Relaxed structures: Fm-3m CaSe(100) on F-43m TaRuSb(110)

3 cells of CaSe(100) on 2 of TaRuSb(110), with [011] along [1-10]; the film is strained by +3.7% and −2.2% in the plane and −0.1% along its normal. The learned potential PET-MAD placed the film on the substrate, for up to three pairs of terminations. DFT then relaxed up to 6 Å on each side of the interface, with the rest of the substrate held and the rest of the film rigid, and the same atoms of each slab alone.

The interface (21 Ca, 22 Ru, 22 Sb, 21 Se and 22 Ta atoms), relaxed in r2SCAN+rVV10:
108
Lattice="4.342 0 0 0 12.2811 0 0 0 56" pbc="T T F"
Sb 0.003 2.966 6.774
Sb 0.003 9.106 6.774
Ru 2.176 4.646 7.085
Ta 0.002 6.138 7.086
Ru 2.176 10.786 7.085
Ta 0.002 12.279 7.086
Ru 0 1.496 9.126
Ta 2.173 3.086 9.056
Ru 0 7.636 9.126
Ta 2.173 9.227 9.056
Sb 2.171 0.018 9.181
Sb 2.171 6.159 9.181
Sb 0 3.068 11.269
Ru 2.171 4.607 11.303
Ta 0.002 6.13 11.315
Sb 0 9.208 11.269
Ru 2.171 10.748 11.303
Ta 0.002 12.27 11.315
Sb 2.171 0 13.453
Ru 0 1.535 13.453
Ta 2.171 3.07 13.453
Sb 2.171 6.141 13.453
Ru 0 7.676 13.453
Ta 2.171 9.211 13.453
Ta 0 0 15.624
Sb 0 3.07 15.624
Ru 2.171 4.605 15.624
Ta 0 6.141 15.624
Sb 0 9.211 15.624
Ru 2.171 10.746 15.624
Sb 2.171 0 17.795
Ru 0 1.535 17.795
Ta 2.171 3.07 17.795
Sb 2.171 6.141 17.795
Ru 0 7.676 17.795
Ta 2.171 9.211 17.795
Ta 0 0 19.966
Sb 0 3.07 19.966
Ru 2.171 4.605 19.966
Ta 0 6.141 19.966
Sb 0 9.211 19.966
Ru 2.171 10.746 19.966
Sb 2.171 0 22.137
Ru 0 1.535 22.137
Ta 2.171 3.07 22.137
Sb 2.171 6.141 22.137
Ru 0 7.676 22.137
Ta 2.171 9.211 22.137
Sb 4.336 3.073 24.297
Ru 2.165 4.606 24.309
Ta 4.334 6.141 24.3
Sb 4.34 9.212 24.311
Ru 2.172 10.747 24.308
Ta 0.004 12.27 24.301
Sb 2.186 0.044 26.443
Ru 0.008 1.524 26.446
Ta 2.161 3.11 26.49
Sb 2.151 6.16 26.462
Ru 4.32 7.649 26.454
Ta 2.161 9.235 26.533
Ru 2.185 10.81 28.531
Sb 4.303 3.03 28.588
Ru 2.104 4.69 28.646
Ta 4.307 6.114 28.571
Ta 0.052 12.28 28.643
Sb 4.322 9.077 28.754
Se 0.841 5.264 31.14
Se 0.562 0.766 31.318
Ca 2.762 2.93 31.307
Ca 2.867 7.303 31.479
Ca 2.779 11.032 31.606
Se 0.682 9.171 31.899
Se 2.817 2.998 34.296
Ca 0.631 0.92 34.417
Ca 0.676 5.065 34.39
Se 2.847 7.037 34.479
Se 2.814 11.224 34.535
Ca 0.655 9.126 34.613
Se 0.656 0.945 37.418
Ca 2.827 2.992 37.418
Se 0.656 5.039 37.418
Ca 2.827 7.086 37.418
Se 0.656 9.133 37.418
Ca 2.827 11.179 37.418
Ca 0.656 0.945 40.375
Se 2.827 2.992 40.375
Ca 0.656 5.039 40.375
Se 2.827 7.086 40.375
Ca 0.656 9.133 40.375
Se 2.827 11.179 40.375
Se 0.656 0.945 43.332
Ca 2.827 2.992 43.332
Se 0.656 5.039 43.332
Ca 2.827 7.086 43.332
Se 0.656 9.133 43.332
Ca 2.827 11.179 43.332
Ca 0.657 0.945 46.302
Se 2.825 2.991 46.258
Ca 0.657 5.039 46.302
Se 2.825 7.085 46.258
Ca 0.657 9.133 46.302
Se 2.825 11.179 46.258
Ca 2.827 2.991 49.145
Ca 2.827 7.085 49.145
Ca 2.827 11.179 49.145
Se 0.655 0.944 49.257
Se 0.655 5.038 49.257
Se 0.655 9.132 49.257

The strained slab of Fm-3m CaSe(100) alone (21 Ca and 21 Se atoms), relaxed in r2SCAN+rVV10:
42
Lattice="4.342 0 0 0 12.2811 0 0 0 32" pbc="T T F"
Se 0.631 0.923 7.118
Se 0.63 5.014 7.117
Se 0.632 9.109 7.119
Ca 2.804 2.97 7.231
Ca 2.8 7.061 7.23
Ca 2.8 11.154 7.231
Ca 0.63 0.922 10.074
Se 2.8 2.969 10.116
Ca 0.631 5.016 10.073
Se 2.8 7.063 10.116
Ca 0.63 9.109 10.073
Se 2.8 11.157 10.116
Se 0.631 0.924 13.044
Ca 2.802 2.97 13.044
Se 0.631 5.017 13.044
Ca 2.802 7.064 13.044
Se 0.631 9.111 13.044
Ca 2.802 11.158 13.044
Ca 0.631 0.924 16.001
Se 2.802 2.97 16.001
Ca 0.631 5.017 16.001
Se 2.802 7.064 16.001
Ca 0.631 9.111 16.001
Se 2.802 11.158 16.001
Se 0.631 0.924 18.958
Ca 2.802 2.97 18.958
Se 0.631 5.017 18.958
Ca 2.802 7.064 18.958
Se 0.631 9.111 18.958
Ca 2.802 11.158 18.958
Ca 0.632 0.924 21.928
Se 2.801 2.97 21.884
Ca 0.632 5.017 21.928
Se 2.801 7.064 21.884
Ca 0.632 9.111 21.928
Se 2.801 11.157 21.884
Ca 2.802 2.97 24.771
Ca 2.802 7.063 24.771
Ca 2.802 11.157 24.771
Se 0.631 0.923 24.883
Se 0.631 5.016 24.883
Se 0.631 9.11 24.883
